Relaxed crystal structures

CsAuO (Cmcm), relaxed in r2SCAN+rVV10:
{"group": "Cmcm", "cell": {"a": 6.22, "b": 6.829, "c": 7.151}, "sites": [["Cs", "4c", 0, 0.4441, 0.25], ["Au", "4a", 0, 0, 0], ["O", "4c", 0, 0.8654, 0.25]]}

KAuO (Cmcm), relaxed in r2SCAN+rVV10:
{"group": "Cmcm", "cell": {"a": 5.555, "b": 6.312, "c": 7.047}, "sites": [["K", "4c", 0, 0.4392, 0.25], ["Au", "4a", 0, 0, 0], ["O", "4c", 0, 0.849, 0.25]]}

CsAgO (Cmcm), relaxed in r2SCAN+rVV10:
{"group": "Cmcm", "cell": {"a": 6.157, "b": 6.511, "c": 7.561}, "sites": [["Cs", "4c", 0, 0.4567, 0.25], ["Ag", "4a", 0, 0, 0], ["O", "4c", 0, 0.8889, 0.25]]}

CsNaO (Cmcm), relaxed in r2SCAN:
{"group": "Cmcm", "cell": {"a": 6.127, "b": 6.734, "c": 7.409}, "sites": [["Cs", "4c", 0, 0.4298, 0.25], ["Na", "4a", 0, 0, 0], ["O", "4c", 0, 0.8322, 0.25]]}

KIO (Cmcm), relaxed in r2SCAN+rVV10:
{"group": "Cmcm", "cell": {"a": 5.615, "b": 6.612, "c": 7.781}, "sites": [["K", "4c", 0, 0.4492, 0.25], ["I", "4a", 0, 0, 0], ["O", "4c", 0, 0.8491, 0.25]]}

K2S (P63/mmc), relaxed in r2SCAN:
{"group": "P6_3/mmc", "cell": {"a": 5.267, "c": 7.089}, "sites": [["K", "2a", 0, 0, 0], ["K", "2c", "1/3", "2/3", 0.25], ["S", "2d", "1/3", "2/3", 0.75]]}

KNaO (Cmcm), relaxed in r2SCAN+rVV10:
{"group": "Cmcm", "cell": {"a": 5.213, "b": 6.535, "c": 6.385}, "sites": [["K", "4c", 0, 0.3818, 0.25], ["Na", "4a", 0, 0, 0], ["O", "4c", 0, 0.7672, 0.25]]}

RbNaO (Cmcm), relaxed in r2SCAN+rVV10:
{"group": "Cmcm", "cell": {"a": 5.643, "b": 6.66, "c": 6.683}, "sites": [["Rb", "4c", 0, 0.3942, 0.25], ["Na", "4a", 0, 0, 0], ["O", "4c", 0, 0.7907, 0.25]]}

Rb2O (Cmcm), relaxed in r2SCAN:
{"group": "Cmcm", "cell": {"a": 5.154, "b": 7.577, "c": 7.615}, "sites": [["Rb", "4c", 0, 0.3644, 0.25], ["Rb", "4a", 0, 0, 0], ["O", "4c", 0, 0.7148, 0.25]]}

CsKO (Cmcm), relaxed in r2SCAN:
{"group": "Cmcm", "cell": {"a": 4.666, "b": 7.585, "c": 8.623}, "sites": [["K", "4c", 0, 0.3484, 0.25], ["Cs", "4a", 0, 0, 0], ["O", "4c", 0, 0.6881, 0.25]]}
